Relaxed structures: amorphous Si84B10Ba6 oxynitride with 68% N

A learned potential made each cell by melting and quenching, and DFT then relaxed it at 0 K.

A cell of the glass, with its volume free (B4Ba3N40O19Si35), relaxed in r2SCAN+rVV10:
101
Lattice="10.9425 0 0 0 10.9425 0 0 0 10.9425" pbc="T T T"
Si 0.385 6.539 0.257
N 3.201 7.695 0.309
N 9.803 5.764 0.496
Si 10.216 9.563 0.53
O 6.363 9.735 0.501
N 2.101 1.821 0.604
N 0.444 8.292 0.576
Si 2.141 8.971 0.571
O 0.148 0.023 0.67
Si 7.293 2.479 0.659
Si 5.465 4.946 0.742
O 5.902 3.379 0.837
N 8.636 3.54 0.815
Si 3.273 6.072 0.776
N 1.631 5.71 1.144
O 6.752 5.771 1.422
N 7.519 1.113 1.604
N 8.846 9.374 1.628
Si 7.304 10.435 1.617
B 1.33 4.544 1.841
Si 9.494 4.621 1.797
N 4.186 5.149 1.855
Si 2.476 2.262 2.069
N 2.678 9.45 2.167
N 0.065 4.042 2.289
N 2.256 3.807 2.769
Ba 9.846 1.141 2.976
Si 7.103 5.779 3.058
O 6.533 9.986 3.084
Si 8.778 8.432 3.188
N 2.855 1.172 3.29
N 8.725 5.103 3.27
N 4.596 7.675 3.298
N 7.338 7.468 3.35
Si 2.257 10.538 3.364
Si 4.032 4.687 3.487
N 10.118 7.409 3.545
Si 3.151 8.341 3.49
B 0.849 3.853 3.592
Si 5.956 8.408 3.723
O 0.688 9.986 3.664
N 5.872 4.951 3.907
N 1.789 7.476 4.05
Si 0.376 8.438 4.237
O 0.567 2.679 4.285
N 4.391 3.199 4.332
Si 9.942 5.842 4.278
N 8.835 9.646 4.328
B 5.774 3.654 4.499
N 0.681 5.136 4.512
O 3.129 5.564 4.521
B 1.889 6.098 4.453
Si 3.665 1.73 4.765
N 3.084 9.83 4.792
Si 7.379 10.164 4.82
O 6.731 2.935 5.164
N 4.998 0.778 5.301
N 6.026 9.169 5.32
N 10.592 0.712 5.612
N 7.671 0.563 5.812
Si 0.698 1.983 5.757
O 10.937 8.496 5.782
Si 4.656 10.086 5.787
N 2.339 1.396 5.891
O 9.664 5.473 5.892
Si 6.307 1.599 6.085
Si 0.297 4.854 6.381
Si 2.388 10.692 6.362
Si 9.262 0.527 6.509
N 0.214 3.166 6.898
N 1.35 5.888 7.033
Si 10.888 9.106 7.24
N 3.784 10.155 7.269
O 9.373 9.865 7.387
Ba 7.671 4.283 7.451
N 1.323 10.045 7.498
N 6.076 2.125 7.615
N 9.317 1.256 8.09
Si 1.315 6.853 8.348
O 0 7.931 8.318
Si 10.553 2.502 8.474
Si 2.678 9.486 8.526
N 2.787 7.765 8.616
Si 8.809 10.722 8.838
N 7.157 10.633 8.947
Si 6.308 1.266 8.996
N 9.884 3.842 9.127
O 0.686 1.51 9.296
N 5.304 8.489 9.406
O 7.686 5.213 9.74
O 0.92 6.133 9.737
O 5.051 0.499 9.797
Si 4.096 7.417 9.78
Si 5.817 9.976 9.881
O 7.209 2.18 9.999
O 9.508 9.817 9.993
N 2.229 10.144 10.154
Si 9.033 4.522 10.339
N 4.527 5.787 10.43
Ba 7.641 7.511 10.483
Si 1.36 0.711 10.562

A cell of the glass, with its volume free (B4Ba2N40O18Si35), relaxed in r2SCAN+rVV10:
99
Lattice="10.655 0 0 0 10.655 0 0 0 10.655" pbc="T T T"
Si 8.412 5.884 0.032
N 6.781 6.528 0.061
Si 8.716 2.986 0.177
Si 1.835 0.944 0.528
N 3.403 0.234 0.716
O 7.262 2.455 0.66
N 4.891 8.41 0.688
Si 9.76 0.313 0.842
Si 1.135 8.872 0.974
Si 5.747 2.64 1.204
N 1.63 2.508 1.334
N 0.719 10.52 1.325
Si 3.736 7.226 1.49
Si 6.234 7.504 1.475
O 10.59 7.931 1.553
O 5.594 4.144 1.709
N 3.139 5.39 1.652
N 8.749 5.691 1.689
O 2.43 8.158 1.674
Si 9.635 4.173 1.847
N 0.441 5.105 1.767
Si 1.873 4.24 1.89
B 3.862 0.779 1.966
N 5.179 1.324 2.097
O 9.124 0.947 2.203
Si 10.202 6.527 2.211
N 5.063 6.698 2.455
Si 4.58 5.068 2.57
N 7.449 7.883 2.735
O 7.035 10.277 2.834
N 2.927 0.904 3.075
Si 1.632 2.004 3.061
B 7.862 9.246 3.174
O 9.492 3.549 3.339
Si 6.176 0.885 3.38
O 6.923 2.381 3.406
O 1.863 3.617 3.463
Si 9.553 0.674 3.793
N 9.789 6.795 3.848
O 0.436 1.24 3.866
Si 8.07 6.583 3.934
N 9.106 9.628 3.92
Si 8.125 3.198 4.152
N 4.547 4.505 4.151
N 7.509 4.908 4.292
N 5.196 0.289 4.599
Si 3.469 0.79 4.67
Si 9.731 8.283 4.834
N 8.726 1.721 4.977
Si 5.997 4.836 5.063
N 8.033 7.601 5.43
N 3.114 2.197 5.474
Si 4.014 3.573 5.535
N 0.568 8.429 5.487
N 3.117 10.004 5.584
Ba 1.141 5.653 5.744
N 5.76 3.425 6.045
N 5.682 6.189 6.043
Si 4.814 10.022 5.973
Si 1.83 9.09 6.324
Si 6.649 7.516 6.435
Si 8.723 1.679 6.692
N 3.405 4.613 6.795
N 5.444 8.71 6.85
O 2.769 7.816 6.937
O 5.028 0.495 7.144
N 8.212 3.252 7.21
O 7.764 0.405 7.257
N 10.304 1.584 7.395
Si 4.672 5.537 7.364
N 9.682 5.671 7.408
Si 6.549 3.458 7.585
O 1.361 9.86 7.673
Si 3.997 8.252 7.945
O 7.287 7.148 8.043
Si 6.35 0.526 8.085
Ba 3.118 2.174 8.076
N 0.079 3.048 8.104
Si 9.354 4.188 8.123
Si 9.05 7.002 8.148
O 9.538 8.584 8.063
N 5.945 4.818 8.396
N 6.246 2.141 8.578
N 4.58 6.81 8.599
Si 0.056 1.567 9.032
B 1.817 9.763 8.997
N 3.392 9.412 9.064
Si 6.117 6.319 9.172
N 1.461 0.764 9.528
N 5.74 0.158 9.724
B 5.607 1.639 9.728
Si 9.955 8.601 9.689
N 8.675 4.37 9.773
N 9.338 7.013 9.86
N 0.998 8.801 9.915
N 9.618 1.612 10.335
Si 4.417 9.846 10.395
O 4.829 2.48 10.497
O 9.14 9.693 10.65

A cell of the glass, with its volume free (B4Ba3N40O19Si35), relaxed in r2SCAN+rVV10:
101
Lattice="10.8632 0 0 0 10.8632 0 0 0 10.8632" pbc="T T T"
Si 0.091 4.2 0.125
Si 1.865 6.615 0.146
Si 5.826 1.27 0.194
O 5.354 5.887 0.316
B 10.509 7.876 0.52
N 4.908 10.745 0.488
Ba 1.069 10.484 0.944
N 5.448 8.482 1.25
Si 8.017 8.492 1.301
N 9.682 8.416 1.356
N 6.9 1.472 1.527
B 7.83 2.462 1.644
N 8.686 3.415 1.634
Si 5.688 6.865 1.642
N 0.25 4.434 1.847
N 2.123 6.56 1.837
N 7.411 6.841 1.895
Si 4.569 9.822 1.953
N 3.055 9.202 2.314
Si 1.624 5.115 2.632
N 7.696 9.57 2.6
Si 7.024 0.273 2.784
Si 9.76 3.917 2.843
Si 3.102 7.599 2.854
N 4.595 6.653 2.966
N 5.383 10.816 3.124
N 3.078 4.308 3.228
Si 7.653 6.009 3.442
O 6.315 4.986 3.501
O 8.195 1.076 3.638
O 10.449 2.666 3.696
Si 4.652 5.065 3.719
O 3.376 1.636 3.913
N 8.861 4.875 4.024
O 0.859 5.52 4.031
Si 8.113 8.988 4.152
Si 4.517 0.566 4.42
O 2.624 7.378 4.432
Si 3.097 3.133 4.527
N 7.766 7.375 4.571
N 9.788 9.665 4.55
Si 8.896 0.276 4.899
Si 1.452 6.535 5.121
O 3.89 10.055 5.058
N 4.573 4.011 5.166
Si 10.783 2.573 5.277
N 7.467 10.17 5.276
N 1.665 2.919 5.514
N 5.402 1.46 5.566
O 0.309 7.525 5.607
Si 8.7 4.457 5.819
N 9.71 1.34 5.933
Si 10.368 8.875 5.951
Si 5.768 3.058 6.085
N 7.552 3.094 6.245
N 10.347 3.954 6.227
Si 7.879 7.253 6.319
O 1.776 5.618 6.455
Si 1.183 4.083 6.697
Si 3.856 9.866 6.659
N 8.172 5.709 6.825
O 9.139 8.227 6.813
Si 6.861 9.993 6.854
B 5.226 1.162 6.985
N 6.655 8.258 7.048
O 0.364 9.573 7.125
O 2.619 10.852 7.057
Si 8.503 1.769 7.199
N 3.704 8.281 7.346
N 5.284 10.608 7.292
N 5.184 2.456 7.7
N 8.009 0.029 7.793
Si 5.33 7.862 7.963
Si 1.364 10.498 7.992
N 1.546 3.738 8.307
Ba 10.57 6.415 8.328
N 0.582 0.962 8.601
N 8.999 2.479 8.604
O 5.46 6.337 8.564
Si 3.306 8.522 9.064
Si 1.559 2.228 9.236
Si 4.303 2.801 9.192
O 2.065 9.573 9.217
B 2.314 4.495 9.321
N 3.769 4.478 9.289
N 4.981 8.819 9.345
Si 10.097 1.624 9.487
Ba 7.471 4.372 9.489
N 3.078 1.769 9.591
Si 7.989 10.666 9.563
O 6.784 0.848 9.829
Si 4.44 5.936 9.816
N 3.152 7.077 9.967
O 9.411 0.299 10.237
O 9.738 4.973 10.265
N 1.549 5.025 10.421
N 0.308 2.536 10.493
O 5.346 2.736 10.526
N 0.635 7.664 10.54
N 7.488 9.274 10.561
Si 5.756 9.35 10.695

A cell of the glass, with its volume free (B5Ba2N39O19Si34), relaxed in r2SCAN+rVV10:
99
Lattice="10.7202 0 0 0 10.7202 0 0 0 10.7202" pbc="T T T"
O 2.143 3.721 0.005
Si 9.562 3.441 0.37
O 7.944 3.458 0.494
Si 2.664 7.777 0.729
Ba 1.997 0.602 0.949
Si 8.241 10.516 0.985
Si 6.661 2.484 1.094
N 1.749 6.301 1.137
Si 10.717 6.322 1.119
N 9.64 9.513 1.063
O 10.421 2.291 1.207
N 10.207 4.695 1.339
Si 2.431 4.759 1.279
N 4.115 5.052 1.31
Si 7.036 6.223 1.411
N 3.406 9.018 1.576
N 7.552 1.21 1.807
N 7.973 7.388 1.978
N 7.054 9.703 1.957
B 6.533 0.288 2.241
Si 0.099 3.47 2.419
N 5.584 2.906 2.517
O 10.524 7.2 2.517
N 5.166 0.467 2.618
N 1.811 3.744 2.559
Si 5.046 4.507 2.623
O 6.392 5.421 2.675
Si 9.553 8.479 2.698
Si 4.372 9.626 2.732
B 4.79 1.809 3.04
Si 7.032 8.384 3.03
O 10.583 9.579 3.542
N 5.411 8.423 3.556
N 10.003 3.107 3.809
N 3.574 1.97 3.903
Si 2.751 3.504 3.983
N 4.009 4.688 3.994
N 8.343 8.372 4.192
N 3.475 9.905 4.231
O 1.366 0.735 4.68
Si 3.003 0.663 4.892
Si 4.411 8.691 4.919
Si 0.444 10.123 4.933
Si 0.017 3.313 5.206
N 1.665 3.701 5.343
Si 4.294 5.646 5.351
O 8.323 5.723 5.431
N 3.602 7.267 5.491
Si 8.408 7.382 5.571
B 7.09 5.108 5.658
N 5.886 5.972 5.747
O 7.139 3.728 5.89
O 6.013 1.212 5.967
N 1.172 8.946 6.034
N 10.062 10.632 6.191
O 1.334 6.209 6.381
N 5.189 9.169 6.351
Si 2.179 7.626 6.459
N 3.395 0.655 6.586
O 3.622 4.876 6.621
N 10.084 3.07 6.734
Si 2.025 4.758 6.658
Si 5.092 0.104 6.849
Si 6.857 2.38 6.795
Si 5.63 7.492 6.779
N 7.268 7.596 6.912
N 9.456 7.951 6.854
Si 9.847 1.314 7.105
Si 10.529 9.203 7.106
B 8.215 8.456 7.45
N 8.178 1.439 7.621
Si 2.456 1.063 8.017
O 5.966 2.983 8.015
N 0.718 1.498 8.12
N 2.616 7.949 8.11
Si 0.29 3.156 8.249
N 1.612 4.204 8.203
O 4.921 7.063 8.155
O 8.015 9.502 8.25
N 5.695 0.383 8.457
Si 7.421 0.237 8.662
N 3.438 2.207 8.835
Ba 8.215 5.643 8.82
B 3.765 7.414 8.841
N 0.056 9.309 8.775
O 2.574 10.485 9.019
Si 5.177 1.979 9.108
Si 1.741 9.083 9.066
Si 2.915 3.756 9.286
O 4.183 4.736 9.364
O 9.951 3.492 9.477
O 8.02 0.295 10.157
N 3.788 7.175 10.243
Si 10.418 8.595 10.438
N 9.951 6.978 10.471
N 5.563 2.218 10.646
Si 4.726 5.744 10.561
N 6.392 5.947 10.658
N 1.438 8.715 10.683

A cell of the glass, with its volume free (B4Ba3N40O19Si35), relaxed in r2SCAN+rVV10:
101
Lattice="10.736 0 0 0 10.736 0 0 0 10.736" pbc="T T T"
N 9.535 0.617 0.026
Si 7.751 0.692 0.087
Si 8.692 4.508 0.191
N 5.675 5.039 0.247
O 9.796 5.732 0.234
Si 5.914 6.764 0.16
N 1.535 5.231 0.44
O 9.63 3.202 0.484
N 4.512 7.464 0.943
N 7.342 7.265 0.968
Si 2.602 4.186 1.244
N 0.171 7.611 1.201
Si 4.425 9.143 1.229
Si 7.417 8.961 1.257
O 7.151 1.195 1.477
Si 0.369 6.017 1.545
O 7.953 4.744 1.617
Ba 0.95 9.994 1.618
O 5.923 9.475 1.757
Si 5.501 4.426 1.939
N 3.816 4.943 2.122
Si 7.584 6.209 2.344
Si 4.365 6.532 2.398
N 8.539 9.394 2.355
N 3.506 9.568 2.623
N 1.824 3.378 2.671
N 5.67 3.031 2.756
N 5.961 5.874 2.845
Si 6.505 1.634 2.937
N 0.275 5.318 3.179
B 2.382 2.287 3.289
O 10.099 0.318 3.627
N 8.539 6.727 3.579
O 5.522 0.514 3.684
Si 9.412 9.465 3.714
B 1.192 4.303 3.775
N 3.763 7.232 3.753
B 3.62 8.599 3.777
Si 3.977 0.023 3.858
N 2.876 1.266 3.892
O 7.772 1.672 4.002
O 0.033 8.599 4.122
Si 9.659 5.745 4.289
Si 8.99 0.886 4.692
O 8.911 4.31 4.737
Ba 4.333 4.629 5.037
Ba 6.466 7.973 4.958
N 3.833 9.44 5.006
N 1.555 4.111 5.164
N 8.615 9.964 5.267
Si 0.422 7.924 5.571
N 10.259 6.497 5.772
O 1.993 7.729 5.787
N 9.613 1.886 5.921
Si 8.94 3.448 6.081
Si 3.36 8.425 6.372
N 4.496 7.242 6.749
Si 1.264 4.104 6.825
O 10.172 4.241 6.948
N 10.678 8.889 6.904
Si 9.026 9.507 6.884
N 7.337 5.946 6.974
N 1.107 0.656 7.152
N 7.617 3.195 7.162
Si 10.247 1.282 7.392
Si 10.348 5.919 7.426
N 7.685 8.689 7.646
B 2.166 1.458 7.654
N 2.047 2.906 7.809
N 2.808 9.272 7.817
Si 1.164 9.763 7.787
Si 6.978 4.626 7.929
N 1.215 5.452 7.942
N 9.26 0.008 8.012
Si 7.87 7.04 8.089
N 5.294 4.733 8.246
Si 4.78 6.469 8.168
O 5.318 9.971 8.445
N 9.434 6.658 8.648
N 3.157 1.05 8.702
N 9.921 2.382 8.69
Si 8.218 2.726 8.728
Si 3.77 10.202 8.948
Si 6.605 9.128 8.967
N 6.165 7.351 9.215
N 7.911 4.267 9.431
N 3.567 6.037 9.351
O 0.724 10.056 9.368
Si 2.53 2.453 9.49
Si 1.879 5.985 9.503
O 1.05 7.369 9.549
O 7.327 1.661 9.575
Si 9.824 10.169 9.557
Si 4.505 4.625 9.818
O 9.446 8.705 10.056
Si 10.345 2.083 10.318
Si 10.292 7.325 10.297
N 7.248 9.832 10.404
O 1.232 2.024 10.452
N 3.441 3.433 10.527
O 3.809 9.874 10.589

A cell of the glass, with its volume free (B4Ba2N40O18Si35), relaxed in r2SCAN+rVV10:
99
Lattice="10.7212 0 0 0 10.7212 0 0 0 10.7212" pbc="T T T"
N 0.753 6.731 0.203
Si 7.971 7.89 0.168
O 9.097 0.441 0.333
Si 6.1 5.817 0.331
Si 3.485 1.556 0.449
O 1.141 3.997 0.365
N 4.424 9.568 0.658
Si 10.334 3.64 0.865
O 7.04 9.005 0.927
N 7.117 4.674 1.153
B 1.072 9.7 1.257
N 5.399 6.874 1.411
N 8.84 7.153 1.458
Si 5.552 8.538 1.458
Si 10.521 6.634 1.643
Si 9.717 0.648 1.847
N 10.102 2.331 1.894
N 9.932 4.981 1.851
Si 8.331 5.603 1.964
N 3.727 1.185 2.133
N 10.687 10.047 2.098
Si 3.683 10.054 2.147
N 2.137 9.346 2.181
Si 6.586 4.167 2.736
N 5.137 9.438 2.97
O 7.613 2.977 3.128
N 4.949 3.816 3.097
N 0.447 7.246 3.14
N 8.903 0.753 3.325
Si 9.146 2.47 3.364
O 7.489 5.448 3.422
Si 0.579 9.092 3.398
Si 4.466 2.122 3.595
B 5.91 10.346 3.76
B 8.545 10.258 4.005
N 1.991 4.666 4.074
N 5.48 0.941 4.225
N 9.529 9.185 4.227
Si 3.809 4.51 4.339
Si 1.261 6.283 4.344
O 1.598 1.671 4.547
N 7.187 10.1 4.518
O 2.513 7.294 4.597
N 10.062 3.203 4.674
O 1.268 9.776 4.738
Si 1.129 3.264 4.841
Ba 6.806 7.422 4.866
N 3.888 2.944 5.078
N 4.456 5.74 5.424
Si 6.689 0.796 5.506
B 9.388 8.704 5.482
Si 1.135 0.431 5.563
O 0.406 6.142 5.797
Si 3.506 7.272 5.871
N 7.667 2.05 5.978
Si 9.294 2.364 6.03
N 10.301 0.981 6.134
N 4.541 8.523 6.116
O 1.71 3.417 6.421
N 9.04 8.199 6.622
Si 3.324 3.033 6.68
O 6.025 0.102 6.835
Si 5.167 5.332 6.962
N 1.652 0.058 7.223
N 6.797 5.586 7.235
N 2.556 6.685 7.219
Si 5.404 9.364 7.256
Si 0.875 6.337 7.376
O 9.513 3.217 7.463
O 3.518 1.75 7.636
Si 0.094 0.668 7.709
N 4.27 4.087 7.701
O 6.685 8.381 7.727
Si 9.594 8.628 8.134
O 4.86 6.676 8.248
Si 6.598 6.869 8.336
N 0.318 7.708 8.321
Si 2.31 1.081 8.473
N 9.765 10.364 8.451
Ba 7.114 2.965 8.618
N 0.596 5.003 8.564
N 0.782 1.945 8.705
Si 10.62 3.434 8.667
Si 3.298 6.867 8.733
O 4.741 9.731 8.684
Si 4.026 4.219 9.491
N 2.769 8.235 9.548
N 2.975 5.535 9.751
N 8.944 8.597 9.76
O 5.483 4.782 9.93
Si 1.086 8.083 9.856
Si 3.694 9.623 9.887
N 2.888 0.434 9.988
N 7.08 6.754 9.952
O 9.642 3.451 10.059
Si 1.349 5.309 10.142
Si 9.773 10.042 10.112
N 3.754 2.92 10.418
N 0.656 9.558 10.585
